Relaxed structures from a DFT study of N on Si's site next to a vacancy of Si in Si (Fd-3m)

They can include metastable forms and reference structures, such as a clean host or a free molecule. Learned potentials proposed many of the starting structures, and made any amorphous part.

A periodic cell (NSi214, net moment 1 μB), relaxed in HSE06:
215
Lattice="16.3327 0 0 0 0 16.3327 0 -16.3327 0" pbc="T T T"
Si 6.121 -15.66 0.642
Si 0.673 -10.212 0.642
Si 11.586 -15.667 0.668
Si 0.701 -15.632 0.704
Si 14.302 -12.956 0.65
Si 3.405 -12.927 0.656
Si 8.853 -12.944 0.674
Si 6.122 -10.211 0.677
Si 11.57 -10.231 0.676
Si 3.389 -7.48 0.674
Si 8.832 -7.5 0.684
Si 14.279 -7.477 0.671
Si 6.101 -4.763 0.676
Si 11.534 -4.799 0.74
Si 0.666 -4.746 0.668
Si 8.856 -2.054 0.671
Si 3.377 -2.03 0.65
Si 14.29 -2.043 0.69
Si 4.78 -14.286 2.015
Si 10.224 -14.302 2.033
Si 15.661 -14.277 2.048
Si 2.046 -11.552 2.015
Si 7.494 -11.573 2.033
Si 12.942 -11.593 2.028
Si 10.207 -8.863 2.038
Si 4.76 -8.839 2.033
Si 15.652 -8.839 2.031
Si 2.03 -6.109 2.033
Si 7.47 -6.125 2.038
Si 4.74 -3.391 2.028
Si 2.055 -0.672 2.048
Si 7.494 -0.681 2.031
Si 12.926 -6.146 2.071
Si 10.186 -3.407 2.071
Si 15.651 -3.397 2.051
Si 12.936 -0.682 2.051
Si 8.878 -15.662 3.411
Si 3.43 -15.641 3.392
Si 14.301 -15.647 3.405
Si 0.692 -12.902 3.392
Si 6.138 -12.932 3.395
Si 11.582 -12.945 3.405
Si 3.401 -10.195 3.395
Si 8.85 -10.216 3.406
Si 14.296 -10.216 3.394
Si 0.671 -7.454 3.411
Si 6.116 -7.482 3.406
Si 11.563 -7.511 3.42
Si 3.387 -4.75 3.405
Si 8.822 -4.77 3.42
Si 14.291 -4.762 3.412
Si 0.685 -2.031 3.405
Si 6.117 -2.037 3.394
Si 11.571 -2.042 3.412
Si 2.072 -14.26 4.731
Si 7.511 -14.292 4.758
Si 12.947 -14.298 4.78
Si 4.777 -11.556 4.75
Si 10.222 -11.577 4.764
Si 15.665 -11.559 4.773
Si 12.936 -8.866 4.775
Si 2.04 -8.822 4.758
Si 7.488 -8.844 4.761
Si 4.755 -6.111 4.764
Si 10.199 -6.134 4.768
Si 15.655 -6.079 4.808
Si 2.035 -3.386 4.78
Si 7.467 -3.396 4.775
Si 12.931 -3.402 4.767
Si 4.773 -0.667 4.773
Si 10.253 -0.678 4.808
Si 15.666 -0.666 4.766
Si 0.718 -15.615 6.085
Si 6.156 -15.649 6.126
Si 3.423 -12.91 6.116
Si 8.875 -12.942 6.133
Si 14.309 -12.939 6.135
Si 0.684 -10.176 6.126
Si 6.133 -10.2 6.127
Si 11.58 -10.231 6.144
Si 3.391 -7.458 6.133
Si 8.842 -7.49 6.138
Si 14.29 -7.479 6.128
Si 6.102 -4.752 6.144
Si 11.566 -4.767 6.118
Si 3.394 -2.023 6.135
Si 8.853 -2.042 6.128
Si 14.297 -2.035 6.118
Si 11.654 -15.668 6.201
Si 0.664 -4.678 6.201
Si 4.8 -14.269 7.469
Si 10.244 -14.308 7.502
Si 15.703 -14.293 7.48
Si 7.508 -11.567 7.482
Si 12.95 -11.596 7.507
Si 2.063 -11.532 7.469
Si 10.217 -8.854 7.493
Si 4.765 -8.825 7.482
Si 15.652 -8.824 7.502
Si 2.024 -6.088 7.502
Si 7.479 -6.116 7.493
Si 12.929 -6.112 7.483
Si 4.737 -3.382 7.507
Si 10.22 -3.403 7.483
Si 7.509 -0.681 7.502
Si 2.04 -0.63 7.48
Si 15.641 -3.261 7.595
Si 13.071 -0.691 7.595
Si 3.434 -15.621 8.816
Si 0.712 -12.899 8.816
Si 6.152 -12.923 8.849
Si 3.41 -10.181 8.849
Si 11.575 -7.481 8.85
Si 8.851 -4.758 8.85
Si 8.888 -15.667 8.87
Si 11.664 -13.03 8.877
Si 8.876 -10.233 8.859
Si 14.299 -10.207 8.854
Si 6.1 -7.457 8.859
Si 0.666 -7.445 8.87
Si 3.302 -4.669 8.877
Si 14.275 -4.728 8.854
Si 11.605 -2.058 8.854
Si 6.126 -2.034 8.854
Si 14.655 -15.797 8.978
Si 0.536 -1.678 8.978
N 15.98 -0.353 9.878
Si 13.092 -14.441 10.226
Si 2.039 -14.294 10.163
Si 7.51 -14.302 10.209
Si 4.758 -11.574 10.196
Si 10.265 -11.628 10.207
Si 15.664 -11.575 10.201
Si 7.473 -8.859 10.202
Si 2.031 -8.823 10.209
Si 12.932 -8.846 10.212
Si 4.705 -6.068 10.207
Si 10.189 -6.144 10.208
Si 15.621 -6.072 10.225
Si 12.872 -3.461 10.224
Si 7.486 -3.401 10.212
Si 1.891 -3.24 10.226
Si 4.757 -0.668 10.201
Si 10.261 -0.712 10.225
Si 0.538 -15.795 11.212
Si 11.789 -15.872 11.594
Si 6.131 -15.655 11.563
Si 8.92 -13 11.574
Si 3.391 -12.942 11.553
Si 14.306 -12.945 11.566
Si 0.678 -10.202 11.563
Si 6.114 -10.218 11.569
Si 11.577 -10.221 11.568
Si 8.829 -7.504 11.571
Si 14.278 -7.47 11.574
Si 3.333 -7.413 11.574
Si 6.112 -4.756 11.568
Si 11.537 -4.796 11.592
Si 0.461 -4.543 11.594
Si 8.862 -2.054 11.574
Si 3.388 -2.027 11.566
Si 15.653 -14.417 12.799
Si 1.916 -0.68 12.799
Si 10.334 -14.413 12.904
Si 4.752 -14.299 12.913
Si 2.034 -11.58 12.913
Si 7.51 -11.607 12.913
Si 12.939 -11.584 12.923
Si 10.199 -8.865 12.927
Si 4.726 -8.822 12.913
Si 15.645 -8.838 12.922
Si 7.467 -6.133 12.927
Si 1.92 -5.999 12.904
Si 4.749 -3.393 12.923
Si 15.287 -3.109 12.947
Si 13.223 -1.046 12.947
Si 7.494 -0.688 12.922
Si 12.905 -6.137 12.951
Si 10.196 -3.427 12.951
Si 3.325 -15.661 14.208
Si 0.672 -13.007 14.208
Si 8.883 -15.676 14.273
Si 14.325 -15.733 14.253
Si 11.59 -12.965 14.276
Si 6.126 -12.944 14.277
Si 3.388 -10.206 14.277
Si 8.843 -10.23 14.287
Si 14.293 -10.215 14.28
Si 6.103 -7.49 14.287
Si 11.553 -7.507 14.302
Si 0.657 -7.45 14.273
Si 8.826 -4.78 14.302
Si 3.367 -4.743 14.276
Si 14.223 -4.726 14.303
Si 11.607 -2.11 14.303
Si 0.6 -2.008 14.253
Si 6.118 -2.04 14.28
Si 2.038 -14.295 15.628
Si 7.506 -14.304 15.627
Si 12.954 -14.338 15.613
Si 4.768 -11.565 15.633
Si 10.216 -11.597 15.637
Si 15.659 -11.611 15.599
Si 7.476 -8.856 15.642
Si 2.029 -8.827 15.627
Si 4.736 -6.117 15.637
Si 15.631 -6.095 15.636
Si 1.995 -3.379 15.613
Si 4.722 -0.674 15.599
Si 10.238 -0.702 15.636
Si 12.928 -8.863 15.653
Si 10.193 -6.139 15.665
Si 7.47 -3.404 15.653
Si 12.888 -3.444 15.735
Si 15.675 -0.658 15.696

A periodic cell (NSi214, charge +1), relaxed in HSE06:
215
Lattice="16.3327 0 0 0 0 16.3327 0 -16.3327 0" pbc="T T T"
Si 6.112 -15.661 0.648
Si 14.298 -12.959 0.647
Si 0.672 -10.221 0.648
Si 3.373 -2.035 0.647
Si 0.681 -15.651 0.667
Si 11.583 -15.666 0.668
Si 3.399 -12.934 0.654
Si 8.849 -12.944 0.678
Si 6.12 -10.212 0.677
Si 11.568 -10.229 0.69
Si 3.389 -7.483 0.678
Si 8.835 -7.498 0.692
Si 14.279 -7.491 0.686
Si 6.104 -4.765 0.69
Si 11.544 -4.789 0.72
Si 0.666 -4.75 0.668
Si 8.841 -2.054 0.686
Si 14.286 -2.046 0.683
Si 4.773 -14.287 2.017
Si 10.223 -14.299 2.037
Si 15.656 -14.293 2.031
Si 2.046 -11.56 2.017
Si 7.492 -11.57 2.035
Si 12.941 -11.592 2.036
Si 10.21 -8.854 2.049
Si 4.763 -8.84 2.035
Si 15.657 -8.847 2.041
Si 2.034 -6.11 2.037
Si 7.478 -6.122 2.049
Si 4.741 -3.392 2.036
Si 15.65 -3.397 2.048
Si 2.04 -0.676 2.031
Si 7.486 -0.676 2.041
Si 12.935 -0.683 2.048
Si 12.929 -6.136 2.066
Si 10.196 -3.403 2.066
Si 8.879 -15.661 3.415
Si 14.301 -15.651 3.402
Si 3.416 -15.645 3.38
Si 0.687 -12.916 3.38
Si 6.135 -12.931 3.392
Si 11.582 -12.945 3.41
Si 3.402 -10.198 3.392
Si 8.851 -10.212 3.407
Si 14.296 -10.211 3.406
Si 0.672 -7.454 3.415
Si 6.12 -7.482 3.407
Si 11.568 -7.495 3.424
Si 3.388 -4.75 3.41
Si 8.838 -4.765 3.424
Si 14.292 -4.758 3.413
Si 0.681 -2.032 3.402
Si 6.121 -2.037 3.406
Si 11.574 -2.041 3.413
Si 2.067 -14.266 4.727
Si 4.779 -11.554 4.749
Si 7.51 -14.287 4.755
Si 12.949 -14.3 4.78
Si 10.223 -11.569 4.764
Si 15.667 -11.57 4.764
Si 2.046 -8.822 4.755
Si 7.492 -8.84 4.764
Si 12.941 -8.841 4.787
Si 4.764 -6.109 4.764
Si 10.211 -6.122 4.782
Si 15.657 -6.073 4.811
Si 2.033 -3.383 4.78
Si 7.492 -3.392 4.787
Si 12.937 -3.396 4.772
Si 4.763 -0.666 4.765
Si 10.26 -0.675 4.811
Si 15.666 -0.666 4.767
Si 0.716 -15.617 6.089
Si 6.148 -15.645 6.111
Si 3.421 -12.912 6.106
Si 8.873 -12.934 6.129
Si 14.31 -12.939 6.133
Si 0.687 -10.185 6.111
Si 6.135 -10.198 6.125
Si 11.582 -10.216 6.14
Si 3.399 -7.459 6.129
Si 8.849 -7.483 6.138
Si 6.117 -4.75 6.14
Si 11.581 -4.752 6.142
Si 3.394 -2.023 6.133
Si 14.3 -2.032 6.127
Si 11.656 -15.665 6.205
Si 14.298 -7.452 6.154
Si 0.667 -4.677 6.205
Si 8.88 -2.035 6.154
Si 4.8 -14.266 7.46
Si 10.24 -14.301 7.495
Si 15.704 -14.287 7.482
Si 7.51 -11.56 7.481
Si 12.949 -11.585 7.494
Si 2.067 -11.533 7.46
Si 4.773 -8.822 7.481
Si 10.223 -8.842 7.494
Si 15.656 -8.837 7.488
Si 2.032 -6.092 7.495
Si 7.491 -6.11 7.494
Si 12.939 -6.076 7.532
Si 4.747 -3.383 7.494
Si 10.257 -3.394 7.533
Si 7.496 -0.676 7.488
Si 2.045 -0.628 7.482
Si 15.653 -3.249 7.603
Si 13.083 -0.679 7.604
Si 8.86 -15.651 8.846
Si 3.438 -15.617 8.811
Si 0.716 -12.894 8.811
Si 6.148 -12.917 8.84
Si 3.416 -10.185 8.84
Si 14.301 -10.208 8.846
Si 0.681 -7.473 8.846
Si 6.125 -2.032 8.846
Si 11.656 -13.01 8.86
Si 8.879 -10.221 8.856
Si 6.112 -7.454 8.856
Si 11.583 -7.474 8.861
Si 3.323 -4.677 8.86
Si 8.859 -4.75 8.861
Si 14.314 -4.683 8.925
Si 11.65 -2.019 8.925
Si 14.658 -15.788 8.982
Si 0.545 -1.675 8.982
N 15.981 -0.351 9.879
Si 13.083 -14.409 10.207
Si 2.045 -14.287 10.156
Si 7.496 -14.293 10.204
Si 4.763 -11.57 10.193
Si 10.26 -11.616 10.202
Si 15.666 -11.573 10.194
Si 12.935 -8.853 10.21
Si 2.04 -8.837 10.204
Si 7.486 -8.847 10.203
Si 4.717 -6.073 10.202
Si 10.204 -6.128 10.213
Si 15.647 -6.122 10.213
Si 7.48 -3.397 10.21
Si 1.924 -3.249 10.207
Si 4.76 -0.666 10.194
Si 10.211 -0.686 10.213
Si 12.925 -3.408 10.364
Si 0.545 -15.788 11.202
Si 11.65 -15.73 11.547
Si 3.394 -12.939 11.55
Si 0.602 -4.682 11.547
Si 6.125 -15.651 11.559
Si 8.88 -12.959 11.562
Si 14.3 -12.932 11.56
Si 0.681 -10.208 11.559
Si 6.121 -10.211 11.564
Si 11.574 -10.219 11.568
Si 3.373 -7.452 11.562
Si 8.841 -7.491 11.581
Si 14.286 -7.489 11.574
Si 6.114 -4.758 11.568
Si 11.545 -4.788 11.64
Si 3.401 -2.032 11.56
Si 8.844 -2.046 11.574
Si 15.653 -14.409 12.777
Si 1.924 -0.679 12.777
Si 4.747 -14.3 12.911
Si 10.257 -14.338 12.921
Si 2.033 -11.585 12.911
Si 7.492 -11.592 12.919
Si 12.937 -11.578 12.923
Si 10.196 -8.871 12.931
Si 15.65 -8.853 12.925
Si 4.741 -8.841 12.919
Si 1.995 -6.075 12.921
Si 7.461 -6.136 12.931
Si 4.755 -3.396 12.923
Si 15.495 -3.406 12.934
Si 12.926 -0.837 12.935
Si 7.48 -0.683 12.925
Si 12.901 -6.177 12.959
Si 10.156 -3.431 12.959
Si 3.323 -15.666 14.204
Si 14.314 -15.73 14.21
Si 0.667 -13.01 14.204
Si 0.602 -2.019 14.21
Si 8.859 -15.666 14.277
Si 6.117 -12.945 14.278
Si 11.581 -12.947 14.279
Si 3.388 -10.216 14.278
Si 8.838 -10.229 14.292
Si 14.292 -10.219 14.286
Si 0.666 -7.474 14.277
Si 6.104 -7.495 14.292
Si 11.544 -7.526 14.316
Si 3.385 -4.752 14.279
Si 8.807 -4.789 14.316
Si 14.22 -4.787 14.315
Si 11.545 -2.113 14.315
Si 6.114 -2.041 14.286
Si 2.032 -14.301 15.619
Si 7.491 -14.299 15.637
Si 12.939 -14.338 15.603
Si 4.764 -11.569 15.637
Si 10.211 -11.588 15.649
Si 15.658 -11.616 15.6
Si 7.478 -8.854 15.65
Si 2.034 -8.842 15.637
Si 4.745 -6.122 15.649
Si 1.995 -3.394 15.603
Si 4.717 -0.675 15.6
Si 15.647 -0.686 15.649
Si 12.929 -8.871 15.664
Si 10.193 -6.14 15.667
Si 15.647 -6.128 15.656
Si 7.461 -3.403 15.664
Si 12.901 -3.432 15.704
Si 10.204 -0.686 15.656

A periodic cell (NSi214, charge -1), relaxed in HSE06:
215
Lattice="16.3327 0 0 0 0 16.3327 0 -16.3327 0" pbc="T T T"
Si 0.678 -15.66 0.679
Si 6.135 -15.657 0.691
Si 11.577 -15.652 0.676
Si 3.382 -12.942 0.662
Si 8.835 -12.927 0.662
Si 14.29 -12.933 0.668
Si 0.666 -10.236 0.656
Si 6.117 -10.211 0.673
Si 11.567 -10.187 0.662
Si 3.399 -7.496 0.685
Si 8.85 -7.477 0.68
Si 14.291 -7.476 0.675
Si 0.683 -4.786 0.695
Si 6.136 -4.76 0.692
Si 11.584 -4.745 0.69
Si 3.416 -2.05 0.701
Si 8.887 -2.031 0.684
Si 14.297 -2.042 0.685
Si 4.752 -14.298 2.031
Si 10.198 -14.286 2.022
Si 15.65 -14.292 2.038
Si 2.031 -11.578 2.035
Si 7.48 -11.565 2.037
Si 12.93 -11.549 2.016
Si 4.763 -8.85 2.046
Si 10.214 -8.827 2.043
Si 15.653 -8.841 2.036
Si 15.656 -3.409 2.047
Si 2.04 -0.686 2.046
Si 12.941 -0.672 2.047
Si 2.046 -6.134 2.065
Si 7.497 -6.115 2.053
Si 12.949 -6.089 2.069
Si 4.779 -3.401 2.07
Si 10.237 -3.381 2.071
Si 7.513 -0.674 2.069
Si 3.401 -15.657 3.406
Si 8.885 -15.639 3.441
Si 14.293 -15.643 3.412
Si 0.677 -12.935 3.405
Si 6.106 -12.927 3.391
Si 11.548 -12.901 3.361
Si 3.389 -10.207 3.401
Si 8.839 -10.19 3.396
Si 14.287 -10.2 3.396
Si 0.669 -7.47 3.437
Si 6.123 -7.477 3.406
Si 11.574 -7.458 3.412
Si 3.401 -4.757 3.429
Si 8.859 -4.745 3.415
Si 0.676 -2.046 3.406
Si 6.128 -2.031 3.443
Si 11.599 -2.013 3.448
Si 14.292 -4.701 3.469
Si 12.907 -14.241 4.718
Si 2.046 -14.298 4.763
Si 7.466 -14.286 4.755
Si 4.751 -11.563 4.766
Si 10.195 -11.553 4.752
Si 15.641 -11.571 4.758
Si 2.032 -8.852 4.782
Si 7.487 -8.827 4.771
Si 12.931 -8.834 4.764
Si 4.77 -6.118 4.782
Si 10.23 -6.083 4.787
Si 15.655 -6.071 4.821
Si 2.03 -3.391 4.792
Si 7.515 -3.381 4.794
Si 4.725 -0.683 4.811
Si 15.665 -0.679 4.769
Si 10.282 -0.637 4.838
Si 12.981 -3.28 4.881
Si 6.119 -15.652 6.133
Si 0.668 -15.638 6.119
Si 3.391 -12.935 6.124
Si 8.805 -12.901 6.105
Si 14.282 -12.949 6.102
Si 0.669 -10.231 6.134
Si 6.106 -10.187 6.123
Si 11.565 -10.202 6.121
Si 3.385 -7.471 6.137
Si 8.856 -7.458 6.13
Si 14.291 -7.474 6.137
Si 6.134 -4.745 6.14
Si 11.647 -15.551 6.203
Si 0.656 -4.666 6.217
Si 11.596 -4.703 6.153
Si 3.327 -2.028 6.206
Si 8.892 -2.013 6.156
Si 14.282 -1.804 6.309
Si 15.381 -14.566 7.422
Si 4.753 -14.295 7.488
Si 10.162 -14.241 7.464
Si 1.949 -11.676 7.498
Si 12.911 -11.593 7.467
Si 7.46 -11.549 7.486
Si 4.728 -8.856 7.498
Si 15.641 -8.859 7.49
Si 10.208 -8.834 7.487
Si 2.022 -6.104 7.503
Si 7.513 -6.089 7.505
Si 12.94 -6.101 7.496
Si 4.751 -3.395 7.5
Si 10.325 -3.28 7.538
Si 7.491 -0.672 7.497
Si 15.633 -3.244 7.622
Si 1.922 -0.665 7.603
Si 13.231 -0.066 7.788
Si 3.395 -15.664 8.847
Si 8.856 -15.642 8.849
Si 0.5 -13.135 8.771
Si 6.112 -12.933 8.847
Si 11.545 -12.949 8.838
Si 3.344 -10.268 8.833
Si 8.84 -10.2 8.843
Si 14.277 -10.241 8.833
Si 6.119 -7.476 8.847
Si 11.581 -7.474 8.848
Si 8.913 -4.701 8.848
Si 11.752 -1.804 8.838
Si 0.669 -7.491 8.851
Si 3.388 -4.751 8.862
Si 14.298 -4.733 8.854
Si 6.128 -2.042 8.854
Si 0.541 -1.891 9.198
Si 12.866 -14.566 9.938
Si 1.894 -14.446 10.175
Si 7.482 -14.292 10.206
Si 15.604 -11.674 10.161
Si 4.704 -11.621 10.205
Si 10.202 -11.57 10.197
Si 2.013 -8.886 10.201
Si 12.934 -8.859 10.198
Si 7.48 -8.841 10.21
Si 4.748 -6.13 10.218
Si 10.264 -6.071 10.212
Si 15.656 -6.113 10.212
Si 7.491 -3.409 10.212
Si 13.065 -3.244 10.19
Si 4.759 -0.692 10.215
Si 10.213 -0.679 10.222
Si 2.041 -3.393 10.25
N 15.981 -1.01 10.538
Si 0.541 -16.018 11.43
Si 14.215 -13.134 11.389
Si 14.642 -1.891 11.43
Si 3.302 -13.026 11.534
Si 0.639 -10.28 11.528
Si 11.66 -4.666 11.545
Si 6.123 -15.66 11.567
Si 11.563 -15.638 11.557
Si 8.849 -12.935 11.566
Si 6.1 -10.236 11.555
Si 11.578 -10.231 11.558
Si 3.392 -7.523 11.562
Si 8.88 -7.47 11.558
Si 14.294 -7.491 11.558
Si 0.706 -4.788 11.595
Si 6.139 -4.786 11.572
Si 3.439 -2.075 11.602
Si 8.849 -2.046 11.564
Si 15.619 -14.446 12.782
Si 12.942 -11.676 12.838
Si 13.046 -0.665 12.811
Si 4.735 -14.309 12.91
Si 10.207 -14.298 12.935
Si 2.015 -11.61 12.904
Si 7.479 -11.578 12.92
Si 4.76 -8.869 12.928
Si 10.225 -8.852 12.921
Si 15.644 -8.885 12.902
Si 2.053 -6.162 12.942
Si 7.509 -6.134 12.935
Si 12.947 -6.104 12.911
Si 10.235 -3.391 12.919
Si 15.694 -3.393 12.93
Si 2.044 -0.732 12.933
Si 7.49 -0.686 12.929
Si 4.797 -3.431 12.953
Si 0.645 -13.026 14.191
Si 14.277 -10.268 14.233
Si 11.65 -2.028 14.216
Si 3.394 -15.671 14.283
Si 8.85 -15.657 14.29
Si 14.29 -15.664 14.284
Si 6.106 -12.942 14.271
Si 11.568 -12.935 14.28
Si 3.384 -10.238 14.274
Si 8.844 -10.207 14.278
Si 0.673 -7.523 14.281
Si 6.129 -7.496 14.288
Si 11.581 -7.471 14.274
Si 3.413 -4.787 14.302
Si 8.873 -4.757 14.29
Si 14.305 -4.751 14.277
Si 0.713 -2.075 14.328
Si 6.145 -2.05 14.305
Si 2.021 -14.309 15.624
Si 7.475 -14.298 15.64
Si 12.932 -14.294 15.642
Si 4.754 -11.581 15.643
Si 10.21 -11.563 15.64
Si 15.649 -11.621 15.593
Si 2.039 -8.869 15.649
Si 12.942 -8.856 15.617
Si 15.662 -6.13 15.637
Si 12.944 -3.395 15.64
Si 10.255 -0.683 15.614
Si 15.659 -0.692 15.648
Si 7.49 -8.85 15.652
Si 4.776 -6.136 15.665
Si 10.226 -6.118 15.659
Si 2.064 -3.431 15.686
Si 7.514 -3.401 15.668
Si 4.769 -0.693 15.658

A periodic cell (NSi214, charge +1), relaxed in HSE06:
215
Lattice="16.3327 0 0 0 0 16.3327 0 -16.3327 0" pbc="T T T"
Si 6.117 -15.659 0.645
Si 14.302 -12.958 0.648
Si 0.674 -10.215 0.645
Si 3.375 -2.031 0.648
Si 11.586 -15.665 0.669
Si 0.693 -15.64 0.687
Si 3.403 -12.929 0.655
Si 8.852 -12.943 0.677
Si 6.121 -10.211 0.678
Si 11.57 -10.231 0.683
Si 3.39 -7.481 0.677
Si 8.833 -7.499 0.689
Si 14.28 -7.483 0.679
Si 6.102 -4.763 0.683
Si 11.538 -4.794 0.734
Si 0.667 -4.747 0.669
Si 8.849 -2.052 0.679
Si 14.289 -2.044 0.687
Si 4.778 -14.285 2.016
Si 10.224 -14.299 2.034
Si 15.66 -14.283 2.04
Si 2.048 -11.555 2.016
Si 7.494 -11.57 2.034
Si 12.943 -11.592 2.032
Si 10.209 -8.859 2.043
Si 4.762 -8.839 2.034
Si 15.656 -8.842 2.036
Si 2.033 -6.108 2.034
Si 7.473 -6.124 2.043
Si 4.741 -3.39 2.032
Si 15.652 -3.396 2.049
Si 2.049 -0.673 2.04
Si 7.491 -0.677 2.036
Si 12.937 -0.681 2.049
Si 12.928 -6.143 2.069
Si 10.19 -3.404 2.069
Si 8.879 -15.659 3.413
Si 3.425 -15.641 3.386
Si 14.302 -15.647 3.402
Si 0.691 -12.908 3.386
Si 6.137 -12.93 3.394
Si 11.583 -12.944 3.407
Si 3.403 -10.195 3.394
Si 8.851 -10.214 3.407
Si 14.298 -10.214 3.399
Si 0.674 -7.454 3.413
Si 6.119 -7.481 3.407
Si 11.566 -7.505 3.421
Si 8.828 -4.766 3.421
Si 14.293 -4.761 3.41
Si 3.389 -4.75 3.407
Si 0.685 -2.031 3.402
Si 6.119 -2.035 3.399
Si 11.572 -2.039 3.41
Si 2.072 -14.261 4.728
Si 4.779 -11.554 4.75
Si 7.511 -14.288 4.757
Si 12.95 -14.295 4.778
Si 10.223 -11.573 4.764
Si 15.668 -11.563 4.769
Si 12.937 -8.856 4.781
Si 2.045 -8.821 4.757
Si 7.49 -8.842 4.763
Si 4.76 -6.11 4.764
Si 10.202 -6.131 4.771
Si 15.659 -6.074 4.807
Si 2.037 -3.382 4.778
Si 7.477 -3.396 4.781
Si 12.935 -3.398 4.763
Si 4.769 -0.665 4.769
Si 10.258 -0.674 4.807
Si 15.67 -0.663 4.763
Si 0.719 -15.613 6.086
Si 6.152 -15.645 6.119
Si 3.423 -12.909 6.111
Si 8.875 -12.937 6.131
Si 14.311 -12.937 6.134
Si 0.688 -10.18 6.119
Si 6.135 -10.198 6.127
Si 11.583 -10.226 6.143
Si 3.396 -7.458 6.131
Si 8.846 -7.487 6.139
Si 14.302 -7.471 6.136
Si 11.574 -4.759 6.121
Si 6.107 -4.75 6.143
Si 3.395 -2.021 6.134
Si 8.862 -2.03 6.136
Si 14.3 -2.033 6.113
Si 11.654 -15.661 6.199
Si 0.672 -4.679 6.199
Si 4.801 -14.266 7.465
Si 10.243 -14.302 7.5
Si 15.707 -14.287 7.479
Si 7.509 -11.563 7.482
Si 12.951 -11.592 7.502
Si 2.067 -11.532 7.465
Si 10.217 -8.853 7.492
Si 4.769 -8.824 7.482
Si 15.657 -8.832 7.498
Si 2.031 -6.09 7.5
Si 7.48 -6.115 7.492
Si 12.921 -6.109 7.494
Si 4.74 -3.382 7.502
Si 10.224 -3.412 7.494
Si 7.501 -0.676 7.498
Si 2.045 -0.626 7.479
Si 15.659 -3.243 7.587
Si 13.09 -0.674 7.587
Si 3.437 -15.617 8.814
Si 0.716 -12.896 8.814
Si 6.15 -12.918 8.845
Si 3.414 -10.183 8.845
Si 8.872 -15.654 8.859
Si 11.661 -13.021 8.871
Si 8.877 -10.229 8.86
Si 14.302 -10.21 8.85
Si 0.679 -7.461 8.859
Si 6.104 -7.456 8.86
Si 11.579 -7.487 8.857
Si 8.846 -4.753 8.857
Si 3.312 -4.671 8.871
Si 14.331 -4.731 8.859
Si 6.123 -2.031 8.85
Si 11.601 -2.002 8.859
Si 14.661 -15.786 8.981
Si 0.547 -1.671 8.981
N 15.98 -0.352 9.877
Si 12.753 -3.58 10.13
Si 13.089 -14.427 10.219
Si 2.043 -14.29 10.16
Si 7.502 -14.295 10.209
Si 4.762 -11.571 10.196
Si 10.263 -11.623 10.207
Si 15.667 -11.575 10.199
Si 7.48 -8.853 10.202
Si 12.935 -8.856 10.213
Si 2.038 -8.831 10.209
Si 4.709 -6.07 10.206
Si 10.186 -6.147 10.199
Si 15.644 -6.105 10.233
Si 7.477 -3.398 10.213
Si 1.906 -3.243 10.219
Si 4.758 -0.666 10.199
Si 10.228 -0.689 10.233
Si 0.542 -15.79 11.209
Si 11.737 -15.813 11.58
Si 6.127 -15.651 11.562
Si 8.904 -12.983 11.571
Si 3.393 -12.939 11.552
Si 14.305 -12.939 11.564
Si 0.681 -10.206 11.562
Si 6.119 -10.214 11.57
Si 11.575 -10.223 11.571
Si 8.832 -7.501 11.584
Si 14.283 -7.487 11.575
Si 3.35 -7.429 11.571
Si 6.11 -4.757 11.571
Si 0.52 -4.596 11.58
Si 3.394 -2.028 11.564
Si 8.846 -2.049 11.575
Si 11.519 -4.814 11.652
Si 15.655 -14.413 12.789
Si 1.92 -0.678 12.789
Si 10.302 -14.381 12.912
Si 4.75 -14.298 12.913
Si 2.035 -11.583 12.913
Si 7.504 -11.6 12.917
Si 12.94 -11.583 12.925
Si 10.2 -8.87 12.932
Si 4.732 -8.829 12.917
Si 15.651 -8.848 12.927
Si 7.462 -6.133 12.932
Si 1.952 -6.03 12.912
Si 4.75 -3.393 12.925
Si 15.363 -3.227 12.932
Si 13.106 -0.97 12.932
Si 7.485 -0.681 12.927
Si 12.918 -6.166 12.967
Si 10.167 -3.414 12.967
Si 3.325 -15.662 14.207
Si 14.322 -15.731 14.233
Si 0.671 -13.008 14.207
Si 0.601 -2.011 14.233
Si 8.873 -15.67 14.276
Si 11.587 -12.958 14.279
Si 6.123 -12.944 14.279
Si 3.389 -10.21 14.279
Si 8.84 -10.23 14.292
Si 14.293 -10.218 14.284
Si 0.663 -7.46 14.276
Si 6.103 -7.492 14.292
Si 11.548 -7.518 14.314
Si 8.815 -4.785 14.314
Si 3.375 -4.746 14.279
Si 14.227 -4.748 14.314
Si 11.584 -2.106 14.313
Si 6.115 -2.039 14.284
Si 2.036 -14.296 15.624
Si 7.499 -14.301 15.633
Si 12.948 -14.339 15.608
Si 4.767 -11.566 15.636
Si 10.215 -11.593 15.643
Si 15.66 -11.613 15.6
Si 7.477 -8.855 15.647
Si 2.032 -8.833 15.633
Si 4.739 -6.118 15.643
Si 15.64 -6.11 15.647
Si 1.994 -3.385 15.608
Si 4.719 -0.673 15.6
Si 10.222 -0.693 15.647
Si 12.931 -8.868 15.661
Si 10.194 -6.139 15.669
Si 7.465 -3.401 15.661
Si 12.893 -3.44 15.725
Si 15.662 -0.67 15.674
